Relaxed structures from a DFT study of Ti(NMe2)4 adsorbed on bare Cu(111)

They can include metastable forms and reference structures, such as a clean host or a free molecule. Learned potentials proposed many of the starting structures, and made any amorphous part.

A slab (C8Cu108H24N4Ti), relaxed in r2SCAN+rVV10 with the first 54 atoms held:
145
Lattice="13.0813 0 0 -6.5407 11.3288 0 0 0 30" pbc="T T F"
Cu 2.907 0 5
Cu 7.267 0 5
Cu 11.628 0 5
Cu 0.727 1.259 5
Cu 5.087 1.259 5
Cu 9.448 1.259 5
Cu -1.454 2.518 5
Cu 2.907 2.518 5
Cu 7.267 2.518 5
Cu 0.727 3.776 5
Cu 5.087 3.776 5
Cu 9.448 3.776 5
Cu -1.454 5.035 5
Cu 2.907 5.035 5
Cu 7.267 5.035 5
Cu -3.634 6.294 5
Cu 0.727 6.294 5
Cu 5.087 6.294 5
Cu -1.454 7.553 5
Cu 2.907 7.553 5
Cu 7.267 7.553 5
Cu -3.634 8.811 5
Cu 0.727 8.811 5
Cu 5.087 8.811 5
Cu -5.814 10.07 5
Cu -1.454 10.07 5
Cu 2.907 10.07 5
Cu 1.454 0 7.056
Cu 5.814 0 7.056
Cu 10.174 0 7.056
Cu -0.727 1.259 7.056
Cu 3.634 1.259 7.056
Cu 7.994 1.259 7.056
Cu 1.454 2.518 7.056
Cu 5.814 2.518 7.056
Cu 10.174 2.518 7.056
Cu -0.727 3.776 7.056
Cu 3.634 3.776 7.056
Cu 7.994 3.776 7.056
Cu -2.907 5.035 7.056
Cu 1.454 5.035 7.056
Cu 5.814 5.035 7.056
Cu -0.727 6.294 7.056
Cu 3.634 6.294 7.056
Cu 7.994 6.294 7.056
Cu -2.907 7.553 7.056
Cu 1.454 7.553 7.056
Cu 5.814 7.553 7.056
Cu -5.087 8.811 7.056
Cu -0.727 8.811 7.056
Cu 3.634 8.811 7.056
Cu -2.907 10.07 7.056
Cu 1.454 10.07 7.056
Cu 5.814 10.07 7.056
Cu 6.531 1.244 9.091
Cu 10.886 1.242 9.083
Cu 2.17 1.252 9.091
Cu -0.009 2.503 9.084
Cu 4.353 2.506 9.092
Cu 8.714 2.504 9.084
Cu -2.176 3.788 9.129
Cu 2.177 3.768 9.085
Cu 6.533 3.759 9.087
Cu -0.035 5.019 9.13
Cu 4.357 5.024 9.093
Cu 8.726 5.038 9.105
Cu 2.17 6.282 9.085
Cu 6.533 6.283 9.088
Cu -0.036 7.542 9.131
Cu 4.356 7.54 9.094
Cu 8.724 7.523 9.105
Cu -2.177 8.774 9.129
Cu 2.178 8.795 9.086
Cu 6.533 8.803 9.088
Cu -4.368 10.057 9.085
Cu -0.006 10.059 9.083
Cu 4.352 10.055 9.094
Cu -2.195 11.32 9.082
Cu 2.171 11.311 9.091
Cu 6.53 11.316 9.094
Cu -2.161 6.28 9.277
Cu 0.719 1.227 11.132
Cu 9.43 1.234 11.124
Cu 5.075 1.253 11.132
Cu 2.904 2.494 11.134
Cu 7.249 2.494 11.128
Cu 11.621 2.454 11.086
Cu 0.742 3.728 11.088
Cu 9.409 3.744 11.091
Cu 5.069 3.757 11.133
Cu 2.903 5.017 11.124
Cu 7.228 5.011 11.098
Cu 0.734 6.276 11.09
Cu 5.068 6.277 11.136
Cu 2.902 7.534 11.127
Cu 7.23 7.544 11.108
Cu -3.677 8.806 11.094
Cu 0.743 8.822 11.09
Cu 5.069 8.793 11.138
Cu -1.457 10.097 11.081
Cu 2.903 10.057 11.136
Cu 7.247 10.056 11.135
Cu -3.653 11.317 11.118
Cu 0.722 11.323 11.133
Cu 5.073 11.298 11.134
Cu 9.405 6.277 11.242
Cu -1.464 4.967 11.429
Cu -1.465 7.581 11.428
H 0.534 3.502 13.444
H 0.586 8.891 13.438
N -1.281 4.581 13.512
H 7.041 5.352 13.519
N -1.326 7.986 13.517
H -2.955 9.352 13.482
H 11.526 2.485 13.641
H 10.033 3.401 13.624
H 7.495 7.786 13.57
H -1.37 10.1 13.596
H 8.364 4.21 13.717
H 0.738 5.237 13.66
H 0.625 7.162 13.753
C 0.108 4.392 13.936
C -1.967 9.239 13.931
C 11.055 3.412 14.001
N 8.883 6.247 13.996
Ti -2.284 6.265 13.97
C 0.068 8.074 13.967
C 7.953 5.14 14.102
C 8.199 7.477 14.362
H -4.186 8.296 14.527
H 0.166 4.224 15.019
H 0.118 8.295 15.04
H -2.049 9.289 15.027
H 11.044 3.393 15.1
H 7.642 4.988 15.147
H 7.621 7.335 15.284
N -2.046 6.232 15.893
H 0.072 6.27 15.866
H 9.006 6.107 16.448
C -0.759 6.24 16.566
C -3.088 6.148 16.897
H -0.638 5.343 17.19
H -0.668 7.109 17.233
H -2.96 5.25 17.52
H -3.054 7.012 17.577

A slab (C8Cu108H24N4Ti), relaxed in r2SCAN+rVV10 with the first 54 atoms held:
145
Lattice="13.0813 0 0 -6.5407 11.3288 0 0 0 30" pbc="T T F"
Cu 2.907 0 5
Cu 7.267 0 5
Cu 11.628 0 5
Cu 0.727 1.259 5
Cu 5.087 1.259 5
Cu 9.448 1.259 5
Cu -1.454 2.518 5
Cu 2.907 2.518 5
Cu 7.267 2.518 5
Cu 0.727 3.776 5
Cu 5.087 3.776 5
Cu 9.448 3.776 5
Cu -1.454 5.035 5
Cu 2.907 5.035 5
Cu 7.267 5.035 5
Cu -3.634 6.294 5
Cu 0.727 6.294 5
Cu 5.087 6.294 5
Cu -1.454 7.553 5
Cu 2.907 7.553 5
Cu 7.267 7.553 5
Cu -3.634 8.811 5
Cu 0.727 8.811 5
Cu 5.087 8.811 5
Cu -5.814 10.07 5
Cu -1.454 10.07 5
Cu 2.907 10.07 5
Cu 1.454 0 7.056
Cu 5.814 0 7.056
Cu 10.174 0 7.056
Cu -0.727 1.259 7.056
Cu 3.634 1.259 7.056
Cu 7.994 1.259 7.056
Cu 1.454 2.518 7.056
Cu 5.814 2.518 7.056
Cu 10.174 2.518 7.056
Cu -0.727 3.776 7.056
Cu 3.634 3.776 7.056
Cu 7.994 3.776 7.056
Cu -2.907 5.035 7.056
Cu 1.454 5.035 7.056
Cu 5.814 5.035 7.056
Cu -0.727 6.294 7.056
Cu 3.634 6.294 7.056
Cu 7.994 6.294 7.056
Cu -2.907 7.553 7.056
Cu 1.454 7.553 7.056
Cu 5.814 7.553 7.056
Cu -5.087 8.811 7.056
Cu -0.727 8.811 7.056
Cu 3.634 8.811 7.056
Cu -2.907 10.07 7.056
Cu 1.454 10.07 7.056
Cu 5.814 10.07 7.056
Cu 2.174 1.248 9.083
Cu 6.532 1.244 9.094
Cu 10.893 1.245 9.085
Cu -0.015 2.509 9.082
Cu 4.351 2.5 9.092
Cu 8.711 2.504 9.094
Cu 2.171 3.761 9.091
Cu 6.526 3.759 9.084
Cu 10.891 3.769 9.091
Cu -0.007 5.023 9.091
Cu 4.354 5.021 9.083
Cu 8.711 5.02 9.085
Cu -2.183 6.285 9.084
Cu 2.173 6.275 9.086
Cu 6.547 6.306 9.129
Cu -0.002 7.541 9.092
Cu 8.687 7.537 9.13
Cu 4.366 7.554 9.105
Cu -2.191 8.8 9.085
Cu 2.173 8.8 9.088
Cu 4.364 10.039 9.105
Cu -4.397 10.06 9.131
Cu -0.004 10.058 9.094
Cu -2.183 11.312 9.086
Cu 2.172 11.32 9.089
Cu 6.543 11.291 9.129
Cu 6.56 8.797 9.278
Cu 2.921 0.009 11.093
Cu 5.083 1.245 11.136
Cu 9.427 1.243 11.136
Cu 0.724 1.286 11.08
Cu 2.902 2.511 11.133
Cu 7.253 2.486 11.134
Cu 11.609 2.506 11.117
Cu 9.44 3.744 11.132
Cu 0.715 3.769 11.132
Cu 5.07 3.752 11.126
Cu -1.456 5.01 11.133
Cu 2.889 5.01 11.126
Cu 7.261 4.971 11.089
Cu 9.465 6.244 11.085
Cu 0.709 6.274 11.132
Cu 5.053 6.26 11.092
Cu -1.456 7.535 11.121
Cu 2.866 7.527 11.096
Cu -3.626 8.798 11.09
Cu 0.708 8.794 11.136
Cu -1.459 10.052 11.129
Cu 2.87 10.06 11.111
Cu 0.709 11.31 11.138
Cu 5.042 11.322 11.093
Cu 5.045 8.791 11.244
Cu 7.263 7.484 11.429
Cu -5.829 10.098 11.431
H 2.672 0.194 13.447
H 9.36 6.134 13.439
H 12.193 0.462 13.467
N 7.488 7.114 13.509
H 2.729 7.727 13.499
N -5.727 10.516 13.523
H 0.653 1.297 13.591
H 7.321 5.008 13.646
H -3.611 7.881 13.625
H 3.06 10.168 13.599
H 5.785 5.849 13.668
H 4.105 6.646 13.669
H -3.736 9.802 13.781
C 0.101 0.406 13.925
C 8.889 7.007 13.922
C 6.814 5.911 14.017
N 4.528 8.698 13.993
Ti 6.442 8.77 13.969
C -4.343 10.684 13.981
C 3.651 7.547 14.077
C 3.784 9.887 14.381
H 4.437 10.739 14.555
H 0.007 0.457 15.021
H 8.968 6.86 15.006
H 6.832 5.894 15.116
H 3.349 7.356 15.118
H -4.313 10.918 15.052
H 3.22 9.701 15.305
N 6.677 8.737 15.892
H -4.291 8.895 15.872
H 4.658 8.482 16.437
C 7.96 8.815 16.569
C 5.638 8.583 16.892
H 8.129 7.923 17.191
H -5.082 9.685 17.241
H 5.821 7.693 17.512
H 5.615 9.446 17.575

A slab (C8Cu108H24N4Ti), relaxed in r2SCAN+rVV10 with the first 54 atoms held:
145
Lattice="13.0813 0 0 -6.5407 11.3288 0 0 0 30" pbc="T T F"
Cu 2.907 0 5
Cu 7.267 0 5
Cu 11.628 0 5
Cu 0.727 1.259 5
Cu 5.087 1.259 5
Cu 9.448 1.259 5
Cu -1.454 2.518 5
Cu 2.907 2.518 5
Cu 7.267 2.518 5
Cu 0.727 3.776 5
Cu 5.087 3.776 5
Cu 9.448 3.776 5
Cu -1.454 5.035 5
Cu 2.907 5.035 5
Cu 7.267 5.035 5
Cu -3.634 6.294 5
Cu 0.727 6.294 5
Cu 5.087 6.294 5
Cu -1.454 7.553 5
Cu 2.907 7.553 5
Cu 7.267 7.553 5
Cu -3.634 8.811 5
Cu 0.727 8.811 5
Cu 5.087 8.811 5
Cu -5.814 10.07 5
Cu -1.454 10.07 5
Cu 2.907 10.07 5
Cu 1.454 0 7.056
Cu 5.814 0 7.056
Cu 10.174 0 7.056
Cu -0.727 1.259 7.056
Cu 3.634 1.259 7.056
Cu 7.994 1.259 7.056
Cu 1.454 2.518 7.056
Cu 5.814 2.518 7.056
Cu 10.174 2.518 7.056
Cu -0.727 3.776 7.056
Cu 3.634 3.776 7.056
Cu 7.994 3.776 7.056
Cu -2.907 5.035 7.056
Cu 1.454 5.035 7.056
Cu 5.814 5.035 7.056
Cu -0.727 6.294 7.056
Cu 3.634 6.294 7.056
Cu 7.994 6.294 7.056
Cu -2.907 7.553 7.056
Cu 1.454 7.553 7.056
Cu 5.814 7.553 7.056
Cu -5.087 8.811 7.056
Cu -0.727 8.811 7.056
Cu 3.634 8.811 7.056
Cu -2.907 10.07 7.056
Cu 1.454 10.07 7.056
Cu 5.814 10.07 7.056
Cu 2.175 1.247 9.095
Cu 6.531 1.243 9.093
Cu 10.886 1.244 9.085
Cu -0.006 2.504 9.085
Cu 4.354 2.503 9.095
Cu 8.714 2.507 9.084
Cu -2.173 3.786 9.133
Cu 2.179 3.767 9.084
Cu 6.535 3.757 9.086
Cu -0.035 5.022 9.129
Cu 4.358 5.021 9.091
Cu 8.727 5.048 9.133
Cu 2.172 6.28 9.085
Cu 6.532 6.28 9.084
Cu -0.026 7.538 9.103
Cu 4.355 7.541 9.093
Cu 8.731 7.518 9.131
Cu -2.179 8.783 9.104
Cu 2.176 8.796 9.088
Cu 6.534 8.806 9.082
Cu -4.367 10.057 9.086
Cu -0.009 10.059 9.088
Cu 4.351 10.058 9.092
Cu -2.191 11.318 9.089
Cu 2.169 11.314 9.093
Cu 6.53 11.322 9.09
Cu -2.2 6.255 9.271
Cu 0.725 1.23 11.133
Cu 5.08 1.244 11.139
Cu 9.432 1.234 11.126
Cu 2.908 2.494 11.137
Cu 7.253 2.493 11.128
Cu 11.629 2.461 11.09
Cu 0.752 3.731 11.089
Cu 9.426 3.742 11.092
Cu 5.069 3.753 11.134
Cu 2.904 5.018 11.123
Cu 7.221 5.008 11.092
Cu 0.74 6.293 11.092
Cu 5.063 6.276 11.132
Cu 2.904 7.538 11.129
Cu 7.215 7.55 11.081
Cu -3.637 8.828 11.096
Cu 0.733 8.815 11.099
Cu 5.065 8.8 11.133
Cu -1.46 10.078 11.113
Cu 2.899 10.058 11.133
Cu 7.253 10.062 11.117
Cu -3.643 11.319 11.138
Cu 0.718 11.318 11.137
Cu 5.076 11.301 11.132
Cu -1.45 7.562 11.233
Cu -1.422 4.99 11.432
Cu 9.403 6.301 11.427
H 7.232 5.226 13.426
H -1.171 2.527 13.47
N -1.187 4.639 13.512
N 8.989 6.401 13.524
H 7.204 7.537 13.543
H -4.408 8.503 13.486
H 0.516 9.168 13.54
H 0.771 3.837 13.622
H 0.712 5.588 13.642
H 10.309 3.228 13.664
H 0.868 7.451 13.682
H -1.877 9.938 13.656
H 8.689 4.306 13.771
C -1.727 3.349 13.948
C 8.239 7.599 13.915
C 0.198 4.697 14
C 8.191 5.255 13.97
Ti -2.127 6.35 13.995
N -1.149 7.989 14.046
C 0.273 8.256 14.109
C -1.879 9.18 14.455
H -2.915 8.954 14.705
H -1.621 3.229 15.033
H 7.957 5.333 15.039
H 8.197 7.69 15.01
H 0.222 4.675 15.098
H 0.595 8.425 15.148
H -1.414 9.625 15.344
H 9.707 4.323 15.873
N -2.224 6.102 15.914
H -1.028 7.743 16.48
C 10.167 5.011 16.579
C -1.593 6.929 16.924
H -2.22 4.432 17.205
H 9.377 5.391 17.243
H -0.906 6.334 17.543
H -2.341 7.36 17.607

The free adsorbate (C8H24N4Ti), relaxed in r2SCAN+rVV10:
37
C8H24N4Ti
Ti 0.007 0.01 0.002
C 2.162 -1.866 -0.346
N 0.882 -1.445 -0.875
C 0.435 -2.278 -1.964
H 2.954 -1.81 -1.108
H 2.462 -1.229 0.492
H 2.131 -2.905 0.017
H -0.533 -1.937 -2.331
H 0.33 -3.33 -1.653
H 1.147 -2.262 -2.803
C 0.409 0.693 2.936
N 0.058 -0.246 1.899
C -0.209 -1.569 2.42
H 1.302 0.368 3.491
H 0.618 1.675 2.51
H -0.403 0.805 3.671
H -0.441 -2.264 1.608
H -1.064 -1.567 3.113
H 0.655 -1.972 2.97
C 2.124 1.864 -1.185
N 0.896 1.635 -0.466
C 0.209 2.864 -0.131
H 2.606 0.916 -1.424
H 2.83 2.469 -0.596
H 1.947 2.403 -2.128
H -0.732 2.653 0.387
H 0.815 3.502 0.53
H -0.031 3.455 -1.028
C -2.99 -0.378 0.123
N -1.813 0.061 -0.588
C -2.136 0.669 -1.86
H -2.717 -0.82 1.082
H -3.679 0.458 0.321
H -3.553 -1.128 -0.452
H -1.229 1.01 -2.366
H -2.647 -0.041 -2.529
H -2.803 1.537 -1.739

A slab (C8Cu108H24N4Ti), relaxed in rev-vdW-DF2 with the first 54 atoms held:
145
Lattice="13.2553 0 0 -6.6277 11.4794 0 0 0 30.399" pbc="T T F"
Cu 2.946 0 5.066
Cu 7.364 0 5.066
Cu 11.783 0 5.066
Cu 0.737 1.276 5.066
Cu 5.155 1.276 5.066
Cu 9.574 1.276 5.066
Cu -1.473 2.551 5.066
Cu 2.946 2.551 5.066
Cu 7.364 2.551 5.066
Cu 0.737 3.826 5.066
Cu 5.155 3.826 5.066
Cu 9.574 3.826 5.066
Cu -1.473 5.102 5.066
Cu 2.946 5.102 5.066
Cu 7.364 5.102 5.066
Cu -3.682 6.378 5.066
Cu 0.737 6.378 5.066
Cu 5.155 6.378 5.066
Cu -1.473 7.654 5.066
Cu 2.946 7.654 5.066
Cu 7.364 7.654 5.066
Cu -3.682 8.928 5.066
Cu 0.737 8.928 5.066
Cu 5.155 8.928 5.066
Cu -5.891 10.204 5.066
Cu -1.473 10.204 5.066
Cu 2.946 10.204 5.066
Cu 1.473 0 7.15
Cu 5.891 0 7.15
Cu 10.309 0 7.15
Cu -0.737 1.276 7.15
Cu 3.682 1.276 7.15
Cu 8.1 1.276 7.15
Cu 1.473 2.551 7.15
Cu 5.891 2.551 7.15
Cu 10.309 2.551 7.15
Cu -0.737 3.826 7.15
Cu 3.682 3.826 7.15
Cu 8.1 3.826 7.15
Cu -2.946 5.102 7.15
Cu 1.473 5.102 7.15
Cu 5.891 5.102 7.15
Cu -0.737 6.378 7.15
Cu 3.682 6.378 7.15
Cu 8.1 6.378 7.15
Cu -2.946 7.654 7.15
Cu 1.473 7.654 7.15
Cu 5.891 7.654 7.15
Cu -5.155 8.928 7.15
Cu -0.737 8.928 7.15
Cu 3.682 8.928 7.15
Cu -2.946 10.204 7.15
Cu 1.473 10.204 7.15
Cu 5.891 10.204 7.15
Cu 2.201 1.259 9.215
Cu 6.617 1.256 9.214
Cu 11.028 1.256 9.202
Cu -0.008 2.533 9.201
Cu 4.41 2.532 9.215
Cu 8.828 2.538 9.203
Cu 2.206 3.813 9.203
Cu 6.62 3.803 9.204
Cu -0.041 5.086 9.248
Cu 4.413 5.084 9.212
Cu 2.198 6.36 9.204
Cu 6.616 6.36 9.2
Cu -0.03 7.632 9.219
Cu 4.41 7.637 9.213
Cu 8.847 7.612 9.249
Cu -2.21 8.893 9.221
Cu 2.202 8.909 9.207
Cu 6.618 8.92 9.2
Cu -4.427 10.187 9.205
Cu -0.011 10.189 9.206
Cu 4.407 10.187 9.213
Cu -2.222 11.464 9.21
Cu 2.196 11.46 9.213
Cu 6.615 11.467 9.21
Cu -2.205 3.834 9.252
Cu 8.841 5.112 9.252
Cu -2.234 6.33 9.4
Cu 11.78 2.49 11.23
Cu 0.754 3.775 11.232
Cu 9.549 3.792 11.24
Cu 7.317 5.071 11.235
Cu 0.743 6.368 11.24
Cu 7.31 7.642 11.223
Cu -3.688 8.936 11.241
Cu 0.737 8.923 11.245
Cu 0.729 1.24 11.283
Cu 9.555 1.247 11.275
Cu 5.144 1.254 11.288
Cu 2.942 2.521 11.286
Cu 7.348 2.523 11.28
Cu 5.134 3.797 11.284
Cu 2.937 5.078 11.274
Cu 5.128 6.353 11.283
Cu 2.938 7.63 11.279
Cu 5.13 8.91 11.284
Cu -1.482 10.201 11.262
Cu 2.933 10.184 11.284
Cu 7.347 10.187 11.267
Cu 5.14 11.446 11.283
Cu -3.696 11.462 11.287
Cu 0.724 11.46 11.289
Cu -1.475 7.651 11.379
Cu -1.445 5.054 11.616
Cu 9.528 6.38 11.612
H -1.348 2.588 13.645
H 7.303 5.425 13.63
N -1.223 4.707 13.729
N 9.129 6.502 13.749
H 7.399 7.741 13.748
H -4.326 8.626 13.686
H 0.593 9.088 13.704
H 0.669 3.743 13.846
H 0.757 5.506 13.817
H -1.718 10.068 13.843
H 10.349 3.397 13.865
H 8.714 4.416 13.985
H 0.813 7.35 13.97
C -1.846 3.443 14.146
C 8.441 7.746 14.127
C 0.171 4.665 14.205
C 8.263 5.396 14.185
Ti -2.157 6.433 14.224
N -1.163 8.069 14.296
C 0.28 8.233 14.341
C -1.806 9.325 14.663
H -2.87 9.192 14.889
H -1.742 3.292 15.236
H 8.401 7.851 15.23
H 0.205 4.668 15.313
H 8.025 5.484 15.261
H 0.622 8.45 15.374
H -1.322 9.757 15.559
H 9.782 4.435 16.102
N -2.262 6.187 16.152
H -1.033 7.814 16.728
C 10.265 5.113 16.814
C -1.623 7.006 17.17
H -2.313 4.507 17.449
H 9.478 5.519 17.481
H -0.949 6.394 17.803
H -2.374 7.456 17.85

A slab (C8Cu108H24N4Ti), relaxed in vdW-DF2 with the first 54 atoms held:
145
Lattice="13.7917 0 0 -6.8958 11.9439 0 0 0 31.629" pbc="T T F"
Cu 3.065 0 5.271
Cu 7.662 0 5.271
Cu 12.259 0 5.271
Cu 0.766 1.327 5.271
Cu 5.363 1.327 5.271
Cu 9.961 1.327 5.271
Cu -1.533 2.655 5.271
Cu 3.065 2.655 5.271
Cu 7.662 2.655 5.271
Cu 0.767 3.981 5.271
Cu 5.363 3.981 5.271
Cu 9.961 3.981 5.271
Cu -1.533 5.308 5.271
Cu 3.065 5.308 5.271
Cu 7.662 5.308 5.271
Cu -3.831 6.636 5.271
Cu 0.766 6.636 5.271
Cu 5.363 6.636 5.271
Cu -1.533 7.963 5.271
Cu 3.065 7.963 5.271
Cu 7.662 7.963 5.271
Cu -3.831 9.289 5.271
Cu 0.767 9.289 5.271
Cu 5.363 9.289 5.271
Cu -6.13 10.617 5.271
Cu -1.533 10.617 5.271
Cu 3.065 10.617 5.271
Cu 1.533 0 7.439
Cu 6.13 0 7.439
Cu 10.726 0 7.439
Cu -0.766 1.327 7.439
Cu 3.831 1.327 7.439
Cu 8.428 1.327 7.439
Cu 1.533 2.655 7.439
Cu 6.13 2.655 7.439
Cu 10.726 2.655 7.439
Cu -0.766 3.981 7.439
Cu 3.831 3.981 7.439
Cu 8.428 3.981 7.439
Cu -3.065 5.308 7.439
Cu 1.533 5.308 7.439
Cu 6.13 5.308 7.439
Cu -0.767 6.636 7.439
Cu 3.831 6.636 7.439
Cu 8.428 6.636 7.439
Cu -3.065 7.963 7.439
Cu 1.533 7.963 7.439
Cu 6.13 7.963 7.439
Cu -5.363 9.289 7.439
Cu -0.767 9.289 7.439
Cu 3.831 9.289 7.439
Cu -3.065 10.617 7.439
Cu 1.533 10.617 7.439
Cu 6.13 10.617 7.439
Cu 2.283 1.3 9.589
Cu 6.88 1.298 9.59
Cu 11.476 1.298 9.591
Cu -0.017 2.626 9.593
Cu 4.583 2.626 9.59
Cu 9.177 2.622 9.588
Cu 2.284 3.953 9.59
Cu 6.879 3.951 9.59
Cu 11.477 3.951 9.591
Cu -0.015 5.277 9.588
Cu 4.584 5.28 9.589
Cu 9.175 5.279 9.584
Cu -2.316 6.607 9.579
Cu 2.286 6.607 9.587
Cu 6.879 6.607 9.59
Cu -0.014 7.936 9.586
Cu 4.583 7.934 9.59
Cu 9.175 7.936 9.585
Cu -2.316 9.263 9.587
Cu 2.284 9.261 9.591
Cu 6.879 9.262 9.59
Cu -4.615 10.591 9.589
Cu -0.016 10.588 9.592
Cu 4.581 10.588 9.59
Cu -2.315 11.916 9.59
Cu 2.282 11.914 9.59
Cu 6.879 11.915 9.589
Cu 0.744 1.281 11.747
Cu 9.934 1.283 11.75
Cu 3.044 2.609 11.749
Cu 0.747 3.938 11.749
Cu 9.93 3.938 11.738
Cu -1.559 5.276 11.739
Cu 3.045 5.267 11.748
Cu 7.636 5.264 11.749
Cu 0.746 6.593 11.736
Cu 9.935 6.593 11.732
Cu -1.559 7.915 11.731
Cu 3.044 7.919 11.75
Cu -3.86 9.246 11.742
Cu -1.557 10.572 11.748
Cu 5.34 1.283 11.752
Cu 7.637 2.61 11.753
Cu 12.233 2.612 11.752
Cu 5.34 3.937 11.752
Cu 5.341 6.592 11.753
Cu 7.637 7.919 11.752
Cu 0.745 9.245 11.751
Cu 5.34 9.246 11.752
Cu 3.042 10.573 11.752
Cu 7.637 10.573 11.753
Cu -3.855 11.9 11.751
Cu 0.742 11.9 11.752
Cu 5.339 11.9 11.751
H -1.651 3.063 14.297
H 0.658 4.122 14.312
H 0.554 8.545 14.436
H -1.812 9.446 14.409
H -3.566 6.217 14.533
H 8.929 5.253 15.255
H 8.857 7.029 15.307
C -1.748 3.367 15.358
C 0.472 4.332 15.383
C 9.534 6.164 15.382
C 0.365 8.27 15.489
C -1.914 9.095 15.452
H 10.987 3.548 15.559
N -0.95 4.56 15.646
H -2.961 8.838 15.621
H 1.069 5.207 15.651
H 1.009 7.42 15.728
N -1.046 7.944 15.715
H 0.855 3.47 15.95
H -1.419 2.507 15.962
H 0.684 9.123 16.11
H -1.657 9.947 16.101
Ti -1.594 6.221 16.492
N -3.519 6.157 16.652
H 8.771 5.189 17.806
C 9.393 6.097 17.822
H 8.711 6.96 17.851
N -0.882 6.205 18.304
H -0.749 4.099 18.442
H -0.842 8.309 18.522
H 9.987 6.095 18.735
C -0.544 4.982 19.047
C -0.597 7.413 19.093
H 0.519 4.969 19.332
H 0.465 7.463 19.377
H -1.131 4.907 19.974
H -1.184 7.427 20.023
